Relaxed structures: I41md TaAs(001) on F-43m ZnS(100)

5 cells of TaAs(001) on 4 of ZnS(100), with [120] along [01-1]; the film is strained by −1.2% and −1.2% in the plane and +1.2% along its normal. The learned potential PET-MAD placed the film on the substrate, for up to three pairs of terminations. DFT then relaxed up to 6 Å on each side of the interface, with the rest of the substrate held and the rest of the film rigid, and the same atoms of each slab alone.

The interface (20 As, 28 S, 20 Ta and 28 Zn atoms), relaxed in r2SCAN+rVV10:
96
Lattice="0 7.595 0 -7.595 0 0 0 0 43.2" pbc="T T F"
Zn -5.702 1.901 7.441
Zn -1.904 5.698 7.441
S -3.593 1.901 7.638
S -0.215 1.901 7.642
S -7.39 5.699 7.638
S -4.012 5.699 7.642
Zn -3.8 0.003 9.028
Zn -0.002 0.001 9.028
Zn -3.799 3.799 9.028
Zn -0.002 3.801 9.028
S -5.698 0.018 10.38
S -5.699 3.783 10.379
S -1.901 3.815 10.38
S -1.901 7.58 10.379
Zn -5.696 1.901 11.74
Zn -1.898 1.899 11.719
Zn -5.696 5.696 11.719
Zn -1.898 5.698 11.74
S -3.798 1.899 13.062
S 0 1.899 13.062
S -3.798 5.696 13.062
S 0 5.696 13.062
Zn -3.798 0 14.405
Zn 0 0 14.405
Zn -3.798 3.798 14.405
Zn 0 3.798 14.405
S -5.696 0 15.747
S -1.899 0 15.747
S -5.696 3.798 15.747
S -1.899 3.798 15.747
Zn -5.696 1.899 17.09
Zn -1.899 1.899 17.09
Zn -5.696 5.696 17.09
Zn -1.899 5.696 17.09
S -3.798 1.899 18.433
S 0 1.899 18.433
S -3.798 5.696 18.433
S 0 5.696 18.433
Zn -0.033 3.806 19.749
Zn -3.673 0.005 19.789
Zn -3.875 3.796 19.773
Zn 0 7.589 19.77
S -5.639 0.003 21.002
S -5.777 3.75 21.14
S -1.942 3.879 21.055
S -1.818 0.002 21.25
Zn -5.71 5.694 22.34
Zn -1.867 2.065 22.439
Zn -5.874 1.78 22.518
Zn -1.708 5.588 22.647
S -3.878 2.016 23.611
S -3.828 5.463 23.94
S -0.088 2.18 24.005
S -6.55 7.134 24.1
Zn -0.009 5.098 24.278
Zn -2.775 7.509 24.253
Ta -0.645 0.323 25.861
Ta -5.228 6.313 25.941
Ta -3.689 1.759 26.035
Ta -2.216 4.873 25.953
Ta -6.822 3.284 26.066
As -5.966 1.02 26.918
As -1.498 2.595 26.928
As -4.489 4.024 26.9
As -7.54 5.607 26.97
As -2.918 7.117 26.966
Ta -4.488 0.272 28.886
Ta -7.52 1.801 28.87
Ta -2.974 3.316 28.899
Ta -5.994 4.833 28.889
Ta -1.442 6.352 28.918
As -2.205 1.042 29.892
As -5.25 2.553 29.892
As -0.679 4.068 29.893
As -3.725 5.592 29.896
As -6.758 7.117 29.896
Ta -5.998 1.035 31.854
Ta -1.441 2.554 31.854
Ta -4.479 4.073 31.854
Ta -7.517 5.592 31.854
Ta -2.96 7.111 31.854
As -0.681 0.276 32.855
As -3.719 1.795 32.855
As -6.757 3.314 32.855
As -2.2 4.833 32.855
As -5.238 6.352 32.855
Ta -2.199 1.036 34.867
Ta -5.237 2.555 34.867
Ta -0.68 4.074 34.867
Ta -3.718 5.593 34.867
Ta -6.756 7.112 34.867
As -4.476 0.278 35.839
As -7.514 1.797 35.839
As -2.957 3.316 35.839
As -5.995 4.835 35.839
As -1.438 6.354 35.839

The strained slab of I41md TaAs(001) alone (20 As and 20 Ta atoms), relaxed in r2SCAN+rVV10:
40
Lattice="0 7.595 0 -7.595 0 0 0 0 23.04" pbc="T T F"
Ta -0.68 0.314 6.575
Ta -3.718 1.833 6.575
Ta -6.756 3.352 6.575
Ta -2.199 4.871 6.575
Ta -5.237 6.39 6.575
As -5.997 1.073 7.373
As -1.44 2.592 7.373
As -4.478 4.111 7.373
As -7.516 5.63 7.373
As -2.959 7.149 7.373
Ta -4.478 0.313 9.369
Ta -7.516 1.832 9.369
Ta -2.959 3.351 9.369
Ta -5.997 4.87 9.369
Ta -1.44 6.389 9.369
As -2.2 1.073 10.365
As -5.238 2.591 10.365
As -0.681 4.111 10.365
As -3.719 5.63 10.365
As -6.757 7.149 10.365
Ta -5.997 1.072 12.321
Ta -1.44 2.591 12.321
Ta -4.479 4.11 12.321
Ta -7.516 5.629 12.321
Ta -2.959 7.148 12.321
As -0.681 0.313 13.322
As -3.719 1.832 13.322
As -6.757 3.351 13.322
As -2.2 4.87 13.322
As -5.238 6.389 13.322
Ta -2.198 1.073 15.334
Ta -5.236 2.592 15.334
Ta -0.679 4.111 15.334
Ta -3.717 5.63 15.334
Ta -6.755 7.149 15.334
As -4.476 0.316 16.306
As -7.513 1.835 16.306
As -2.957 3.354 16.306
As -5.995 4.873 16.306
As -1.438 6.392 16.306

The interface (20 As, 28 S, 20 Ta and 28 Zn atoms), relaxed in r2SCAN+rVV10:
96
Lattice="0 7.595 0 -7.595 0 0 0 0 43.2" pbc="T T F"
S -0.004 1.899 6.679
S -3.802 5.696 6.679
Zn -0.004 0.452 8.289
Zn -0.002 3.349 8.287
Zn -3.801 4.25 8.289
Zn -3.8 7.146 8.287
S -5.699 0.003 9.551
S -1.905 0.003 9.552
S -5.702 3.801 9.552
S -1.901 3.8 9.551
Zn -5.673 1.902 10.905
Zn -1.927 1.902 10.906
Zn -5.725 5.699 10.906
Zn -1.876 5.699 10.905
S -0.003 1.899 12.232
S -3.8 5.696 12.232
S -3.8 1.899 12.261
S -0.003 5.697 12.261
Zn -3.798 0 13.588
Zn 0 0 13.588
Zn -3.798 3.798 13.588
Zn 0 3.798 13.588
S -5.696 0 14.93
S -1.899 0 14.93
S -5.696 3.798 14.93
S -1.899 3.798 14.93
Zn -5.696 1.899 16.273
Zn -1.899 1.899 16.273
Zn -5.696 5.696 16.273
Zn -1.899 5.696 16.273
S -3.798 1.899 17.616
S 0 1.899 17.616
S -3.798 5.696 17.616
S 0 5.696 17.616
Zn -3.798 0 18.958
Zn 0 0 18.958
Zn -3.798 3.798 18.958
Zn 0 3.798 18.958
S -5.692 3.841 20.325
S -1.898 3.903 20.27
S -5.697 7.49 20.27
S -1.903 7.553 20.325
Zn -5.72 1.823 21.489
Zn -1.873 1.975 21.489
Zn -5.638 5.718 21.787
Zn -1.954 5.675 21.787
S -3.796 1.9 22.732
S -7.594 1.899 22.806
S -7.593 5.697 23.125
S -3.796 5.697 23.267
Zn -0.367 0.107 24.354
Zn -3.215 0.286 24.37
Zn -4.377 3.516 24.37
Zn -7.224 3.692 24.354
S -5.604 0.714 24.985
S -1.987 3.087 24.985
Ta -1.522 1.205 26.625
Ta -6.066 2.599 26.625
Ta -7.591 5.7 26.641
Ta -2.99 4.162 26.806
Ta -4.599 7.238 26.808
As -5.355 4.928 27.607
As -2.233 6.472 27.607
As -6.91 0.379 27.714
As -3.794 1.902 27.699
As -0.678 3.426 27.713
Ta -3.037 0.374 29.62
Ta -4.55 3.431 29.62
Ta -1.512 4.953 29.634
Ta -6.075 6.447 29.634
Ta -7.591 1.903 29.676
As -5.309 1.14 30.637
As -2.279 2.665 30.637
As -6.828 4.189 30.645
As -3.794 5.7 30.631
As -0.76 7.211 30.645
Ta -6.832 0.384 32.601
Ta -3.794 1.903 32.601
Ta -0.756 3.421 32.601
Ta -5.313 4.941 32.601
Ta -2.275 6.46 32.601
As -1.516 1.143 33.602
As -6.073 2.662 33.602
As -3.034 4.181 33.602
As -7.591 5.7 33.602
As -4.553 7.219 33.602
Ta -5.313 1.141 35.615
Ta -2.275 2.66 35.615
Ta -6.832 4.179 35.615
Ta -3.794 5.698 35.615
Ta -0.756 7.217 35.615
As -3.037 0.38 36.586
As -7.594 1.899 36.586
As -4.556 3.418 36.586
As -1.518 4.937 36.586
As -6.075 6.456 36.586
